Relaxed structures: Pnma SrNbO3(100) on F-43m CdTe(110)

2 cells of SrNbO3(100) on 3 of CdTe(110), with [010] along [1-1-2]; the film is strained by −0.5% and −0.7% in the plane and +0.6% along its normal. The learned potential PET-MAD placed the film on the substrate, for up to three pairs of terminations. DFT then relaxed up to 6 Å on each side of the interface, with the rest of the substrate held and the rest of the film rigid, and the same atoms of each slab alone.

The interface (30 Cd, 20 Nb, 60 O, 20 Sr and 30 Te atoms), relaxed in r2SCAN+rVV10:
160
Lattice="4.6152 6.5269 0 -9.2304 6.5269 0 0 0 50.4" pbc="T T F"
Te -4.618 5.041 6.642
Te -0.002 5.041 6.642
Te -4.618 11.568 6.642
Cd -2.311 3.733 7.448
Cd 2.304 3.733 7.448
Cd -2.311 10.26 7.448
Cd -4.616 6.459 9.062
Cd -0.001 6.459 9.062
Cd -4.616 12.986 9.062
Te -6.926 8.105 9.191
Te -2.31 8.105 9.191
Te 2.305 8.106 9.191
Cd -2.308 3.264 11.453
Cd 2.308 3.264 11.453
Te -4.615 4.895 11.453
Te 0 4.895 11.453
Cd -2.308 9.79 11.453
Te -4.615 11.422 11.453
Cd 0 0 13.76
Te -2.308 1.632 13.76
Cd -4.615 6.527 13.76
Cd 0 6.527 13.76
Te -6.923 8.159 13.76
Te -2.308 8.159 13.76
Cd -2.308 3.264 16.068
Cd 2.308 3.264 16.068
Te -4.615 4.895 16.068
Te 0 4.895 16.068
Cd -2.308 9.79 16.068
Te -4.615 11.422 16.068
Cd 0 0 18.376
Te -2.308 1.632 18.376
Cd -4.615 6.527 18.376
Cd 0 6.527 18.376
Te -6.923 8.159 18.376
Te -2.308 8.159 18.376
Cd -2.308 3.264 20.683
Cd 2.308 3.263 20.683
Te -4.615 4.895 20.683
Te 0 4.895 20.683
Cd -2.308 9.79 20.683
Te -4.615 11.422 20.683
Cd 0 0 22.991
Te -2.308 1.632 22.991
Cd -4.615 6.527 22.991
Cd 0 6.527 22.991
Te -6.923 8.159 22.991
Te -2.308 8.159 22.991
Te -0.065 4.79 25.096
Cd -2.444 3.304 25.245
Te -4.839 4.689 25.213
Cd -6.862 9.845 25.343
Te -4.546 11.487 25.271
Cd -2.54 9.475 25.511
Cd 0.463 6.151 27.442
Te -1.984 1.627 27.533
Cd -8.207 6.535 27.45
Te -3.319 7.899 27.832
Cd -5.181 5.399 27.953
Te 2.071 3.306 28.21
Nb -4.939 9.249 29.944
O -3.88 10.912 29.884
O -1.439 4.261 30.036
Sr 3.198 5.922 30.05
Nb -2.656 2.696 30.068
Nb -0.424 5.881 30.119
Nb -7.138 6.038 30.091
O 0.615 7.722 30.135
Sr -1.49 9.245 30.142
O -5.903 7.456 30.259
O -3.801 3.625 31.341
O -8.453 6.811 31.312
O -1.627 6.783 31.303
O -1.657 1.808 31.426
O 0.872 5.312 31.405
O -6.07 10.058 31.373
O -6.334 4.934 31.498
O -3.73 8.647 31.461
Nb -0.318 1.077 32.786
Nb -4.946 4.34 32.815
Sr -1.495 4.305 32.783
Nb 1.991 4.312 32.782
O 3.237 5.895 32.828
Nb -2.685 7.596 32.793
Sr 0.807 7.581 32.847
Sr -6.105 7.67 32.769
Sr -3.839 10.869 32.847
O 0.701 2.793 32.863
O -4.005 6.1 32.892
O -1.314 9.091 32.869
O -3.631 3.611 34.143
O -1.527 6.586 34.12
O -8.262 6.843 34.139
O -6.121 9.892 34.156
O -1.492 1.76 34.305
O -6.109 4.974 34.347
O 0.945 5.202 34.299
O -3.657 8.474 34.322
Nb -2.654 2.708 35.644
Sr 0.818 2.701 35.57
Nb -7.269 5.972 35.644
Sr -3.798 5.964 35.57
Nb -0.347 5.97 35.644
O 0.63 7.726 35.622
Nb -4.962 9.234 35.644
O -3.985 10.989 35.622
O -1.327 4.215 35.667
Sr 3.112 5.976 35.713
O -5.942 7.478 35.667
Sr -1.503 9.24 35.713
O -1.69 6.732 36.95
O -6.305 9.996 36.95
O -3.818 3.715 36.955
O -8.434 6.979 36.955
O -1.689 1.834 37.19
O -6.305 5.097 37.19
O 0.792 5.351 37.195
O -3.823 8.614 37.195
O 3.307 5.834 38.33
O -1.308 9.097 38.33
Sr -1.531 4.358 38.427
Sr -6.146 7.622 38.427
Nb -0.364 1.054 38.499
Nb -4.979 4.317 38.499
Nb 1.977 4.364 38.499
Nb -2.639 7.628 38.499
O 0.631 2.831 38.593
O -3.985 6.095 38.593
Sr 0.82 7.595 38.584
Sr -3.796 10.859 38.584
O -3.599 3.479 39.716
O -1.388 6.597 39.715
O -8.214 6.742 39.716
O -6.003 9.86 39.715
O -1.554 1.527 40.046
O -6.169 4.791 40.046
O 1.136 5.323 40.05
O -3.48 8.586 40.05
O -1.31 4.202 41.055
O -5.925 7.465 41.055
Sr 0.765 2.741 41.307
Sr -3.851 6.004 41.307
Nb -2.666 2.698 41.371
Nb -7.281 5.961 41.371
Nb -0.336 5.995 41.37
O 0.573 7.77 41.374
Nb -4.951 9.258 41.37
O -4.042 11.033 41.374
Sr 3.055 6.023 41.924
Sr -1.56 9.286 41.924
O -3.628 3.835 42.547
O -1.735 6.51 42.544
O -8.244 7.098 42.547
O -6.35 9.774 42.544
O -1.504 2.078 42.745
O 0.622 5.09 42.744
O -6.12 5.342 42.745
O -3.994 8.353 42.744
Sr -1.521 4.355 43.749
Sr -6.136 7.618 43.749

The strained slab of Pnma SrNbO3(100) alone (20 Nb, 60 O and 20 Sr atoms), relaxed in r2SCAN+rVV10:
100
Lattice="4.6152 6.5269 0 -9.2304 6.5269 0 0 0 26.88" pbc="T T F"
Sr 2.42 6.457 6.626
Sr -2.194 9.72 6.626
O -4.318 11.221 6.849
O 0.297 7.959 6.85
O -1.903 4.62 7.044
O -6.518 7.884 7.043
O -0.122 0.984 7.064
Nb -3.208 3.167 7.107
O -4.737 4.249 7.064
O 2.116 4.151 7.065
Nb -0.968 6.337 7.107
Nb -7.823 6.431 7.106
O -2.5 7.414 7.065
Nb -5.583 9.6 7.107
O -2.035 2.079 8.255
O -6.65 5.343 8.255
O 0.448 5.591 8.256
O -4.168 8.854 8.256
Nb -0.346 1.101 9.126
Nb 1.934 4.324 9.127
Nb -4.961 4.365 9.126
O 3.141 5.949 9.134
Nb -2.681 7.588 9.127
O -1.474 9.212 9.134
O 0.701 2.778 9.294
O -3.914 6.042 9.294
Sr -1.422 4.279 9.517
Sr -6.037 7.543 9.517
Sr 0.724 7.657 9.588
Sr -3.891 10.92 9.588
O -3.71 3.569 10.617
O -1.513 6.671 10.615
O -8.325 6.833 10.617
O -6.128 9.935 10.615
O -1.424 1.716 10.897
O -6.039 4.979 10.898
O 0.997 5.135 10.9
O -3.619 8.399 10.901
Nb -2.674 2.718 12.14
Sr 0.797 2.711 12.066
Nb -7.29 5.982 12.14
Sr -3.818 5.975 12.066
Nb -0.367 5.981 12.14
O 0.61 7.736 12.118
Nb -4.982 9.244 12.14
O -4.005 11 12.118
O -1.347 4.225 12.163
Sr 3.092 5.986 12.209
O -5.963 7.489 12.163
Sr -1.524 9.25 12.209
O -1.71 6.742 13.446
O -6.325 10.006 13.446
O -3.839 3.725 13.45
O -8.454 6.989 13.45
O -1.71 1.844 13.686
O -6.325 5.107 13.686
O 0.772 5.361 13.691
O -3.844 8.624 13.691
O 3.287 5.844 14.826
O -1.328 9.107 14.826
Sr -1.552 4.368 14.923
Sr -6.167 7.632 14.923
Nb -0.384 1.064 14.995
Nb -5 4.327 14.995
Nb 1.956 4.375 14.995
Nb -2.659 7.638 14.995
O 0.61 2.841 15.089
O -4.005 6.105 15.089
Sr 0.799 7.605 15.08
Sr -3.816 10.869 15.08
O -3.619 3.489 16.212
O -1.408 6.607 16.211
O -8.234 6.752 16.212
O -6.023 9.87 16.211
O -1.574 1.537 16.542
O -6.189 4.801 16.542
O 1.115 5.333 16.546
O -3.5 8.596 16.546
O -1.33 4.212 17.551
O -5.946 7.476 17.551
Sr 0.744 2.751 17.803
Sr -3.871 6.014 17.803
Nb -2.686 2.708 17.867
Nb -7.301 5.971 17.867
Nb -0.356 6.005 17.866
O 0.553 7.78 17.87
Nb -4.971 9.268 17.866
O -4.062 11.043 17.87
Sr 3.035 6.033 18.42
Sr -1.581 9.296 18.42
O -3.649 3.845 19.043
O -1.755 6.52 19.04
O -8.264 7.108 19.043
O -6.37 9.784 19.04
O -1.525 2.088 19.241
O 0.601 5.1 19.24
O -6.14 5.352 19.241
O -4.014 8.363 19.24
Sr -1.541 4.365 20.245
Sr -6.156 7.628 20.245

The interface (30 Cd, 20 Nb, 60 O, 20 Sr and 30 Te atoms), relaxed in r2SCAN+rVV10:
160
Lattice="4.6152 6.5269 0 -9.2304 6.5269 0 0 0 50.4" pbc="T T F"
Te -4.618 5.041 6.984
Te -0.002 5.041 6.984
Te -4.618 11.568 6.984
Cd -2.311 3.733 7.79
Cd 2.304 3.733 7.79
Cd -2.311 10.26 7.79
Cd -4.616 6.459 9.404
Cd -0.001 6.459 9.404
Cd -4.616 12.986 9.404
Te -6.926 8.105 9.532
Te -2.31 8.105 9.532
Te 2.305 8.106 9.532
Cd -2.308 3.264 11.795
Cd 2.308 3.264 11.795
Te -4.615 4.895 11.795
Te 0 4.895 11.795
Cd -2.308 9.79 11.795
Te -4.615 11.422 11.795
Cd 0 0 14.102
Te -2.308 1.632 14.102
Cd -4.615 6.527 14.102
Cd 0 6.527 14.102
Te -6.923 8.159 14.102
Te -2.308 8.159 14.102
Cd -2.308 3.264 16.41
Cd 2.308 3.264 16.41
Te -4.615 4.895 16.41
Te 0 4.895 16.41
Cd -2.308 9.79 16.41
Te -4.615 11.422 16.41
Cd 0 0 18.718
Te -2.308 1.632 18.718
Cd -4.615 6.527 18.718
Cd 0 6.527 18.718
Te -6.923 8.159 18.718
Te -2.308 8.159 18.718
Cd -2.308 3.264 21.025
Cd 2.308 3.263 21.025
Te -4.615 4.895 21.025
Te 0 4.895 21.025
Cd -2.308 9.79 21.025
Te -4.615 11.422 21.025
Cd 0 0 23.333
Te -2.308 1.632 23.333
Cd -4.615 6.527 23.333
Cd 0 6.527 23.333
Te -6.923 8.159 23.333
Te -2.308 8.159 23.333
Cd -2.445 3.431 25.511
Te 0.027 4.787 25.482
Te -4.564 11.289 25.616
Cd -6.902 9.71 25.682
Te -4.706 5.076 25.77
Cd -2.233 9.694 25.755
Cd 0.474 6.826 27.239
Te -1.922 1.747 27.594
Cd -4.709 7.148 27.726
Te -1.914 7.99 28.105
Te -7.257 8.357 28.181
Cd -5.259 12.065 28.264
O -5.086 6.696 29.921
O -0.644 3.685 30.063
O 1.471 6.63 30.068
O -3.105 10.086 30.153
Sr -7.485 5.915 30.64
Sr -2.823 2.53 30.659
Sr -5.223 9.159 30.874
O -0.562 1.007 31.037
Nb 0.57 2.689 30.971
O -5.089 4.148 31.027
Nb 2.876 5.884 30.971
Nb -1.797 9.143 30.996
Sr -0.579 5.893 31.085
O 2.005 4.071 31.204
Nb -4.022 5.835 31.169
O -2.68 7.353 31.307
O -2.649 4.682 32.136
O -7.284 7.98 32.151
O -0.196 8.234 32.163
O -4.809 11.556 32.198
O -0.202 3.263 32.706
O 2.011 6.435 32.727
O -2.56 9.722 32.739
O -4.861 6.47 32.753
Sr -0.453 0.898 33.708
O -0.641 5.926 33.748
O -5.223 9.176 33.711
Sr -5.106 4.136 33.808
Nb -1.614 4.161 33.831
Nb 0.688 7.45 33.804
Nb -6.27 7.454 33.822
Nb -3.932 10.72 33.802
O -2.664 2.463 33.922
Sr 1.85 4.197 33.893
O -7.3 5.747 33.951
Sr -2.803 7.49 33.954
O -2.977 4.991 35.109
O -7.585 8.278 35.113
O -0.536 8.44 35.121
O -5.154 11.695 35.121
O -0.521 3.585 35.379
O 1.613 6.595 35.374
O -5.136 6.848 35.379
O -3.003 9.858 35.374
Sr -2.822 2.58 36.613
Sr -7.437 5.844 36.613
O -0.683 1.066 36.705
Nb 0.648 2.574 36.685
O 1.974 4.082 36.663
O -5.298 4.33 36.705
Nb -3.967 5.838 36.685
Nb 2.954 5.838 36.684
O -2.642 7.346 36.663
Nb -1.661 9.102 36.684
Sr -0.497 5.833 36.757
Sr -5.112 9.096 36.757
O -2.804 4.825 37.992
O -7.419 8.088 37.992
O -0.324 8.344 37.997
O -4.939 11.608 37.997
O -0.315 3.443 38.237
O 1.811 6.458 38.232
O -4.931 6.707 38.237
O -2.804 9.722 38.232
Sr -0.516 0.949 39.413
Sr -5.131 4.212 39.413
O -0.67 5.953 39.516
O -5.285 9.217 39.516
O -2.648 2.457 39.576
Nb -1.657 4.21 39.557
O -7.264 5.721 39.576
Nb -6.273 7.474 39.557
Nb 0.645 7.468 39.557
Nb -3.971 10.731 39.557
Sr 1.78 4.221 39.651
Sr -2.835 7.485 39.651
O -3.11 5.05 40.694
O -7.725 8.313 40.694
O -0.63 8.555 40.698
O -5.246 11.819 40.698
O -0.586 3.607 41.16
O 1.566 6.649 41.159
O -5.201 6.871 41.16
O -3.049 9.912 41.159
Sr -2.739 2.517 42.323
O 1.909 4.129 42.324
Sr -7.354 5.781 42.323
O -2.706 7.392 42.324
Nb 0.788 2.452 42.409
Nb -3.827 5.716 42.409
Nb 3.117 5.748 42.411
Nb -1.498 9.011 42.411
O -0.688 1.069 42.45
O -5.303 4.332 42.45
Sr -0.402 5.763 42.605
Sr -5.017 9.027 42.605
O -2.599 4.784 43.411
O -7.214 8.047 43.411
O -0.216 8.156 43.416
O -4.831 11.419 43.416

The strained slab of Pnma SrNbO3(100) alone (20 Nb, 60 O and 20 Sr atoms), relaxed in r2SCAN+rVV10:
100
Lattice="4.6152 6.5269 0 -9.2304 6.5269 0 0 0 26.88" pbc="T T F"
O -0.733 3.592 6.76
O 1.535 6.795 6.754
O -5.347 6.855 6.76
O -3.079 10.057 6.754
Sr -7.488 5.874 7.648
Sr -2.87 2.608 7.655
Nb 0.526 2.675 7.747
O 1.951 4.097 7.748
Nb -4.088 5.939 7.749
Nb 2.819 5.915 7.742
O -2.663 7.359 7.749
Nb -1.796 9.178 7.744
O -0.497 0.933 7.761
O -5.113 4.197 7.764
Sr -0.567 5.881 7.783
Sr -5.185 9.146 7.78
O -2.712 4.825 8.97
O -7.328 8.088 8.971
O -0.291 8.253 8.973
O -4.906 11.517 8.973
O -0.218 3.297 9.446
O 1.98 6.41 9.442
O -4.833 6.561 9.446
O -2.635 9.673 9.442
Sr -0.466 0.91 10.513
Sr -5.082 4.174 10.514
O -0.634 5.925 10.515
O -5.249 9.188 10.514
O -2.668 2.468 10.579
Nb -1.637 4.19 10.569
O -7.283 5.731 10.58
Nb 0.668 7.449 10.568
Nb -6.253 7.454 10.569
Nb -3.948 10.712 10.568
Sr 1.833 4.183 10.69
Sr -2.782 7.446 10.691
O -2.984 4.978 11.887
O -7.599 8.242 11.887
O -0.52 8.455 11.89
O -5.136 11.718 11.89
O -0.518 3.582 12.136
O 1.616 6.592 12.131
O -5.133 6.846 12.136
O -2.999 9.856 12.131
Sr -2.818 2.578 13.37
Nb 0.651 2.572 13.442
O 1.977 4.08 13.419
Sr -7.434 5.841 13.37
Nb -3.964 5.835 13.442
Nb 2.958 5.836 13.441
O -2.638 7.343 13.419
Nb -1.658 9.099 13.441
O -0.68 1.064 13.462
O -5.295 4.327 13.462
Sr -0.494 5.831 13.514
Sr -5.109 9.094 13.514
O -2.8 4.822 14.749
O -7.415 8.086 14.749
O -0.321 8.342 14.754
O -4.936 11.605 14.754
O -0.312 3.441 14.993
O 1.815 6.456 14.989
O -4.927 6.704 14.993
O -2.801 9.719 14.989
Sr -0.513 0.946 16.17
Sr -5.128 4.21 16.17
O -2.645 2.455 16.333
Nb -1.654 4.208 16.314
O -7.26 5.718 16.333
O -0.667 5.951 16.273
Nb -6.269 7.472 16.314
Nb 0.648 7.465 16.314
O -5.282 9.214 16.273
Nb -3.967 10.729 16.314
Sr 1.783 4.219 16.407
Sr -2.832 7.482 16.407
O -3.107 5.047 17.45
O -7.722 8.311 17.45
O -0.627 8.553 17.454
O -5.243 11.816 17.454
O -0.583 3.605 17.916
O 1.569 6.647 17.915
O -5.198 6.868 17.916
O -3.046 9.91 17.915
Sr -2.736 2.515 19.079
O 1.912 4.127 19.08
Sr -7.351 5.778 19.079
O -2.703 7.39 19.08
O -0.685 1.067 19.207
Nb 0.791 2.45 19.166
O -5.3 4.33 19.207
Nb -3.824 5.713 19.166
Nb 3.121 5.745 19.168
Nb -1.495 9.009 19.168
Sr -0.399 5.761 19.362
Sr -5.014 9.024 19.362
O -2.596 4.782 20.168
O -7.211 8.045 20.168
O -0.213 8.153 20.173
O -4.828 11.417 20.173

The interface (30 Cd, 20 Nb, 60 O, 20 Sr and 30 Te atoms), relaxed in r2SCAN+rVV10:
160
Lattice="4.6152 6.5269 0 -9.2304 6.5269 0 0 0 50.4" pbc="T T F"
Te -4.618 5.041 6.807
Te -0.002 5.041 6.807
Te -4.618 11.568 6.807
Cd -2.311 3.733 7.613
Cd 2.304 3.733 7.613
Cd -2.311 10.26 7.613
Cd -4.616 6.459 9.227
Cd -0.001 6.459 9.227
Cd -4.616 12.986 9.227
Te -6.926 8.105 9.355
Te -2.31 8.105 9.355
Te 2.305 8.106 9.355
Cd -2.308 3.264 11.618
Cd 2.308 3.264 11.618
Te -4.615 4.895 11.618
Te 0 4.895 11.618
Cd -2.308 9.79 11.618
Te -4.615 11.422 11.618
Cd 0 0 13.925
Te -2.308 1.632 13.925
Cd -4.615 6.527 13.925
Cd 0 6.527 13.925
Te -6.923 8.159 13.925
Te -2.308 8.159 13.925
Cd -2.308 3.264 16.233
Cd 2.308 3.264 16.233
Te -4.615 4.895 16.233
Te 0 4.895 16.233
Cd -2.308 9.79 16.233
Te -4.615 11.422 16.233
Cd 0 0 18.54
Te -2.308 1.632 18.54
Cd -4.615 6.527 18.54
Cd 0 6.527 18.54
Te -6.923 8.159 18.54
Te -2.308 8.159 18.54
Cd -2.308 3.264 20.848
Cd 2.308 3.263 20.848
Te -4.615 4.895 20.848
Te 0 4.895 20.848
Cd -2.308 9.79 20.848
Te -4.615 11.422 20.848
Cd 0 0 23.156
Te -2.308 1.632 23.156
Cd -4.615 6.527 23.156
Cd 0 6.527 23.156
Te -6.923 8.159 23.156
Te -2.308 8.159 23.156
Cd 2.235 3.307 25.439
Te -4.501 11.276 25.417
Te -4.521 5.056 25.535
Cd -2.268 3.23 25.561
Te -0.007 4.939 25.56
Cd -1.996 9.645 25.579
Cd 0.17 7.862 26.141
Cd -0.084 0.455 26.974
Cd -4.587 7.212 27.201
Te -7.024 8.336 27.925
Te -2.038 1.924 28.157
Te -2.444 8.569 28.208
Sr -0.054 6.895 29.803
Sr -4.784 10.147 29.823
Sr 0.057 1.975 30.956
O -0.006 4.626 31.063
O -4.678 7.852 31.135
O 2.137 7.532 31.201
O -0.219 9.062 31.249
O -2.448 10.917 31.156
O -4.867 12.313 31.163
O -2.218 6.315 31.291
O -6.82 9.654 31.286
Sr -4.671 5.281 31.716
Sr -2.414 8.565 32.342
Nb -1.182 5.225 32.383
O -7.217 7.056 32.391
Nb -5.856 8.517 32.411
Nb 1.134 8.516 32.403
Nb -3.525 11.808 32.365
O -2.541 3.749 32.452
Sr 2.223 5.308 32.465
O -4.499 10.04 32.747
O 0.091 6.763 32.773
O -4.705 7.347 33.813
O -2.067 11.128 33.835
O -0.048 4.172 33.85
O 2.454 7.805 33.911
O -2.147 5.985 34.134
O 0.067 9.159 34.114
O -4.552 12.407 34.106
O -6.722 9.255 34.162
Sr -2.326 3.596 35.2
O 2.13 5.338 35.241
Sr -6.953 6.862 35.198
O -2.512 8.621 35.196
Nb 1.107 3.578 35.277
Nb -3.506 6.838 35.264
Sr -0.031 6.875 35.328
Nb 3.447 6.896 35.278
Sr -4.648 10.149 35.34
Nb -1.172 10.162 35.263
O 0.165 1.834 35.479
O -4.446 5.093 35.485
O -0.213 4.365 36.622
O -4.829 7.629 36.622
O 2.273 7.875 36.627
O -2.342 11.139 36.627
O -2.347 6.247 36.868
O -0.213 9.257 36.862
O -6.962 9.511 36.868
O -4.829 12.521 36.862
Sr -0.032 1.979 38.102
Sr -4.647 5.243 38.102
O -2.509 3.729 38.193
Nb -1.178 5.237 38.173
Sr 2.292 5.232 38.245
O 0.148 6.745 38.151
O -7.124 6.992 38.193
Nb -5.793 8.5 38.173
Sr -2.323 8.496 38.245
Nb 1.128 8.501 38.173
O -4.467 10.008 38.151
Nb -3.487 11.764 38.173
O 0.054 4.224 39.414
O -4.561 7.487 39.414
O 2.494 7.673 39.411
O -2.122 10.936 39.411
O -2.204 6.088 39.699
O -0.016 9.183 39.7
O -6.82 9.351 39.699
O -4.632 12.446 39.7
Sr -2.39 3.647 40.712
Sr -7.006 6.91 40.712
Sr 0.058 6.809 40.778
Sr -4.557 10.073 40.778
O 2.16 5.324 40.994
O -2.456 8.587 40.994
O 0.023 1.939 41.179
Nb 1.142 3.624 41.196
O -4.592 5.202 41.179
Nb -3.473 6.888 41.196
Nb 3.421 6.852 41.194
Nb -1.194 10.116 41.194
O -0.553 4.602 42.048
O -5.169 7.866 42.048
O 1.932 8.121 42.042
O -2.683 11.385 42.042
Nb -1.736 5.717 43.184
Nb 0.493 8.873 43.184
Nb -6.352 8.98 43.184
Nb -4.122 12.136 43.184
O 1.357 3.536 43.292
O 3.576 6.68 43.289
O -3.259 6.8 43.292
O -0.349 7.099 43.309
O -1.039 9.943 43.289
O -4.964 10.363 43.309
O -2.825 3.948 43.477
O -7.44 7.211 43.477
Sr -0.725 2.47 43.68
Sr -5.34 5.734 43.68

The strained slab of Pnma SrNbO3(100) alone (20 Nb, 60 O and 20 Sr atoms), relaxed in r2SCAN+rVV10:
100
Lattice="4.6152 6.5269 0 -9.2304 6.5269 0 0 0 26.88" pbc="T T F"
Sr 0.046 6.923 6.598
Sr -4.569 10.187 6.598
O 0.114 4.654 7.645
O 2.211 7.615 7.647
O -4.501 7.917 7.646
O -2.404 10.879 7.647
O -0.14 9.08 7.846
O -4.755 12.344 7.847
O -2.053 6.381 7.851
O -6.667 9.645 7.851
Sr 0.054 2.032 8.441
Sr -4.559 5.298 8.44
O -2.418 3.772 8.988
Nb -1.066 5.242 9
O -7.033 7.036 8.988
Nb -5.681 8.507 9
Nb 1.262 8.536 8.997
Nb -3.353 11.799 8.997
Sr 2.35 5.299 9.054
Sr -2.265 8.563 9.054
O 0.261 6.772 9.341
O -4.354 10.036 9.341
O 0.075 4.083 10.341
O -4.541 7.347 10.341
O 2.729 7.847 10.345
O -1.886 11.11 10.345
O -1.989 5.995 10.698
O 0.24 9.156 10.692
O -6.604 9.258 10.698
O -4.375 12.419 10.692
Sr -2.187 3.607 11.789
O 2.243 5.37 11.777
Sr -6.802 6.871 11.789
O -2.372 8.634 11.777
Nb 1.248 3.588 11.867
Nb -3.367 6.851 11.867
Sr 0.093 6.893 11.935
Nb 3.592 6.904 11.866
Sr -4.522 10.157 11.935
Nb -1.024 10.167 11.866
O 0.301 1.848 12.042
O -4.314 5.112 12.042
O -0.077 4.378 13.187
O -4.693 7.641 13.187
O 2.409 7.888 13.192
O -2.206 11.151 13.192
O -2.211 6.26 13.433
O -0.077 9.27 13.427
O -6.826 9.523 13.433
O -4.693 12.533 13.427
Sr 0.104 1.992 14.667
Nb -1.042 5.25 14.738
Sr -4.511 5.255 14.667
O 0.284 6.757 14.716
Nb -5.657 8.513 14.738
Nb 1.264 8.513 14.738
O -4.332 10.021 14.716
Nb -3.351 11.777 14.738
O -2.373 3.742 14.758
Sr 2.428 5.245 14.81
O -6.988 7.005 14.758
Sr -2.187 8.508 14.81
O 0.19 4.237 15.979
O -4.425 7.5 15.979
O 2.63 7.685 15.976
O -1.986 10.949 15.976
O -2.069 6.101 16.264
O 0.119 9.195 16.265
O -6.684 9.364 16.264
O -4.496 12.459 16.265
Sr -2.255 3.659 17.277
Sr 0.194 6.822 17.343
Sr -6.87 6.923 17.277
Sr -4.421 10.085 17.343
O 2.295 5.337 17.559
O -2.32 8.6 17.559
O 0.159 1.951 17.744
O -4.456 5.215 17.744
Nb 1.278 3.637 17.761
Nb -3.337 6.9 17.761
Nb 3.557 6.865 17.759
Nb -1.058 10.128 17.759
O -0.417 4.615 18.613
O -5.033 7.878 18.613
O 2.068 8.134 18.607
O -2.547 11.397 18.607
Nb -1.601 5.729 19.749
Nb 0.629 8.886 19.75
Nb -6.216 8.993 19.749
Nb -3.986 12.149 19.75
O 1.493 3.549 19.857
O 3.712 6.692 19.854
O -3.123 6.812 19.857
O -0.213 7.112 19.874
O -0.903 9.956 19.854
O -4.828 10.376 19.874
O -2.689 3.96 20.042
O -7.304 7.224 20.042
Sr -0.589 2.483 20.245
Sr -5.204 5.746 20.245
